Relaxed structures: Cu2Al3 with Pd on 2 of 8 Cu sites and Ga on 2 of 12 Al sites

The cell and atoms relaxed within their starting symmetry. The learned potential PET-MAD chose the sites of any additives.

The crystal (Al5Cu3GaPd), relaxed in r2SCAN:
{"group": "Cm", "cell": {"a": 12.266, "b": 4.15, "c": 7.216, "beta": 125.68}, "sites": [["Al", "2a", 0.0023, 0, 0.9992], ["Al", "2a", 0.1782, 0, 0.5138], ["Al", "2a", 0.3192, 0, 0.9842], ["Al", "2a", 0.3256, 0.5, 0.4943], ["Al", "2a", 0.4988, 0, 0.5018], ["Cu", "2a", 0.0758, 0, 0.739], ["Cu", "2a", 0.4225, 0.5, 0.2576], ["Cu", "2a", 0.4243, 0, 0.7569], ["Ga", "2a", 0.179, 0.5, 0.0076], ["Pd", "2a", 0.0744, 0.5, 0.2455]]}
